Relaxed structures: P42/mnm MoO2(001) on Fm-3m Li2S(111)

3 cells of MoO2(001) on 5 of Li2S(111), with [110] along [1-21]; the film is strained by −0.2% and −4.0% in the plane and +2.6% along its normal. The learned potential PET-MAD placed the film on the substrate, for up to three pairs of terminations. DFT then relaxed up to 6 Å on each side of the interface, with the rest of the substrate held and the rest of the film rigid, and the same atoms of each slab alone.

The interface (60 Li, 27 Mo, 54 O and 30 S atoms), relaxed in r2SCAN+rVV10:
171
Lattice="0 6.9318 0 -10.0052 -3.4659 0 0 0 44.8" pbc="T T F"
Li -10.002 -3.464 7.111
Li -8.001 0.002 7.111
Li -3.998 0.002 7.111
Li -6 3.468 7.111
Li -1.997 3.468 7.111
S -8.001 -2.309 7.772
S -10.002 1.157 7.772
S -6 1.157 7.772
S -1.998 1.157 7.772
S -3.998 4.623 7.772
Li -10.001 -1.153 8.617
Li -5.999 -1.153 8.617
Li -8 2.313 8.617
Li -3.998 2.313 8.617
Li -1.997 5.779 8.617
Li -8.003 -2.311 10.228
Li -6.002 1.155 10.228
Li -2 1.155 10.228
Li -4.001 4.621 10.228
Li 0.001 4.621 10.228
S -10.004 -1.155 11.056
S -6.002 -1.155 11.056
S -8.003 2.311 11.056
S -4.001 2.311 11.056
S -2 5.777 11.056
Li -8.004 0 11.856
Li -4.002 0 11.856
Li 0 0 11.856
Li -6.003 3.466 11.856
Li -2.001 3.466 11.856
Li -6.003 -1.155 13.49
Li -8.004 2.311 13.49
Li -4.002 2.311 13.49
Li 0 2.311 13.49
Li -2.001 5.777 13.49
S -8.004 0 14.307
S -4.002 0 14.307
S 0 0 14.307
S -6.003 3.466 14.307
S -2.001 3.466 14.307
Li -8.004 -2.311 15.124
Li -6.003 1.155 15.124
Li -2.001 1.155 15.124
Li -4.002 4.621 15.124
Li 0 4.621 15.124
Li -8.004 0 16.757
Li -4.002 0 16.757
Li 0 0 16.757
Li -6.003 3.466 16.757
Li -2.001 3.466 16.757
S -8.004 -2.311 17.574
S -6.003 1.155 17.574
S -2.001 1.155 17.574
S -4.002 4.621 17.574
S 0 4.621 17.574
Li -6.003 -1.155 18.391
Li -8.004 2.311 18.391
Li -4.002 2.311 18.391
Li 0 2.311 18.391
Li -2.001 5.777 18.391
Li -8.004 -2.311 20.025
Li -6.003 1.155 20.025
Li -2.001 1.155 20.025
Li -4.002 4.621 20.025
Li 0 4.621 20.025
S -6.034 -1.165 20.829
S -4.005 2.351 20.762
S -1.966 5.775 20.816
S -7.971 2.284 20.924
S -0.027 2.285 20.907
Li -4.002 0.03 21.495
Li -8.057 -0.049 21.689
Li -9.949 3.422 21.651
Li -5.974 3.482 21.695
Li -2.027 3.49 21.684
Li -3.983 2.39 23.155
Li -5.964 -1.071 23.277
Li -2.024 5.862 23.255
Li -7.796 2.13 23.512
Li -0.209 2.172 23.452
S -3.993 0.17 23.768
S -8.083 -0.187 24.187
S -9.914 3.279 24.16
S -2.198 3.529 24.187
S -5.769 3.518 24.273
Li -3.936 5.133 24.75
Li -7.879 -2.514 24.929
Li -0.146 4.373 25.016
Li -5.466 1.349 25.257
Li -2.553 1.429 25.384
Mo -0.529 -0.141 26.518
O -4.061 1.45 26.594
O -7.433 1.732 26.603
O -0.832 1.678 26.625
O -4.077 5.319 26.607
O -7.522 -2.088 26.663
Mo -7.465 -0.175 26.705
Mo -4.183 3.417 26.675
O -0.652 4.94 26.714
O -8.941 -0.196 27.922
O -5.945 -0.139 27.921
Mo -3.985 -0.105 27.938
Mo -7.6 3.286 27.908
O -5.677 3.322 27.894
O -2.677 3.395 27.884
O -2.082 -0.174 28.042
Mo -0.817 3.335 28.13
O -9.497 3.397 28.19
Mo -7.447 -0.175 29.198
Mo -4.175 3.364 29.157
O -7.439 -2.11 29.29
O -4.1 1.413 29.28
O -7.519 1.77 29.291
O -4.165 5.295 29.272
O -0.893 1.795 29.414
O -0.779 4.861 29.418
Mo -0.834 -0.133 29.606
Mo -4.189 -0.116 30.53
Mo -7.452 3.303 30.534
O -2.793 3.38 30.641
O -8.867 -0.204 30.651
O -6.085 -0.09 30.729
O -5.538 3.277 30.698
Mo -0.822 3.327 30.665
O -9.309 3.38 30.837
O -2.355 -0.198 30.856
O -7.426 -2.108 32.111
Mo -7.492 -0.142 32.113
Mo -0.822 -0.142 32.113
O -4.091 1.358 32.111
O -7.559 1.825 32.111
O -0.889 1.825 32.111
Mo -4.157 3.324 32.113
O -0.756 4.824 32.111
O -4.224 5.291 32.111
O -8.904 -0.189 33.523
O -2.234 -0.189 33.523
O -6.082 -0.096 33.524
O -5.569 3.277 33.523
O -9.417 3.37 33.524
O -2.747 3.37 33.524
Mo -4.157 -0.144 33.728
Mo -7.492 3.322 33.728
Mo -0.822 3.322 33.728
O -7.449 -2.099 34.998
Mo -7.491 -0.145 35.003
Mo -0.821 -0.145 35.003
O -4.114 1.367 34.998
O -7.537 1.811 34.997
O -0.867 1.811 34.997
Mo -4.156 3.321 35.003
O -0.779 4.833 34.998
O -4.202 5.277 34.997
O -8.955 -0.191 36.286
O -2.285 -0.191 36.286
O -6.03 -0.098 36.29
Mo -4.156 -0.146 36.349
Mo -7.491 3.319 36.349
O -5.62 3.275 36.286
Mo -0.821 3.319 36.349
O -9.365 3.368 36.29
O -2.695 3.368 36.29
Mo -7.494 -0.144 37.511
Mo -0.823 -0.144 37.511
Mo -4.158 3.322 37.511
O -7.465 -1.985 37.741
O -4.13 1.481 37.741
O -7.521 1.7 37.741
O -0.851 1.7 37.741
O -0.795 4.947 37.741
O -4.186 5.166 37.741

The strained slab of P42/mnm MoO2(001) alone (27 Mo and 54 O atoms), relaxed in r2SCAN+rVV10:
81
Lattice="0 6.9318 0 -10.0052 -3.4659 0 0 0 25.6" pbc="T T F"
O -7.443 -2.022 7.293
O -4.106 1.443 7.292
O -7.52 1.694 7.292
O -0.849 1.694 7.292
O -0.77 4.909 7.293
O -4.184 5.16 7.291
Mo -7.481 -0.164 7.434
Mo -0.81 -0.164 7.434
Mo -4.146 3.302 7.435
O -8.932 -0.224 8.664
Mo -4.146 -0.165 8.662
O -2.262 -0.224 8.663
O -6.029 -0.105 8.663
O -5.597 3.242 8.662
Mo -7.481 3.301 8.663
Mo -0.81 3.301 8.663
O -9.364 3.361 8.663
O -2.693 3.361 8.662
O -7.422 -2.107 9.977
Mo -7.48 -0.165 10.027
Mo -0.81 -0.164 10.025
O -4.086 1.359 9.976
O -7.539 1.778 9.978
O -0.869 1.779 9.978
Mo -4.145 3.301 10.023
O -0.752 4.825 9.977
O -4.204 5.245 9.977
Mo -4.145 -0.164 11.242
Mo -7.48 3.302 11.243
Mo -0.81 3.302 11.242
O -8.931 -0.233 11.394
O -2.26 -0.233 11.394
O -6.029 -0.095 11.394
O -5.595 3.233 11.392
O -9.365 3.37 11.393
O -2.695 3.37 11.392
O -7.413 -2.131 12.747
Mo -7.48 -0.165 12.749
Mo -0.81 -0.165 12.749
O -4.079 1.335 12.747
O -7.546 1.802 12.748
O -0.876 1.802 12.748
Mo -4.145 3.301 12.749
O -0.743 4.801 12.747
O -4.212 5.268 12.748
O -8.892 -0.212 14.16
O -2.222 -0.212 14.16
O -6.069 -0.119 14.16
O -9.404 3.347 14.16
O -5.557 3.254 14.16
O -2.734 3.347 14.16
Mo -4.144 -0.166 14.364
Mo -7.479 3.3 14.364
Mo -0.809 3.3 14.364
O -7.437 -2.122 15.635
Mo -7.479 -0.167 15.64
Mo -0.808 -0.167 15.64
O -4.102 1.344 15.635
O -7.524 1.789 15.634
O -0.854 1.789 15.634
Mo -4.143 3.299 15.64
O -0.767 4.81 15.635
O -4.189 5.255 15.634
O -8.943 -0.214 16.922
O -2.272 -0.213 16.922
O -6.017 -0.121 16.926
O -9.352 3.345 16.926
O -5.607 3.252 16.922
O -2.682 3.345 16.926
Mo -4.144 -0.169 16.986
Mo -7.479 3.297 16.986
Mo -0.809 3.297 16.986
Mo -7.481 -0.167 18.147
Mo -0.811 -0.167 18.147
Mo -4.146 3.299 18.147
O -7.453 -2.007 18.377
O -4.118 1.459 18.377
O -7.509 1.677 18.378
O -0.839 1.677 18.378
O -0.783 4.925 18.377
O -4.174 5.143 18.378
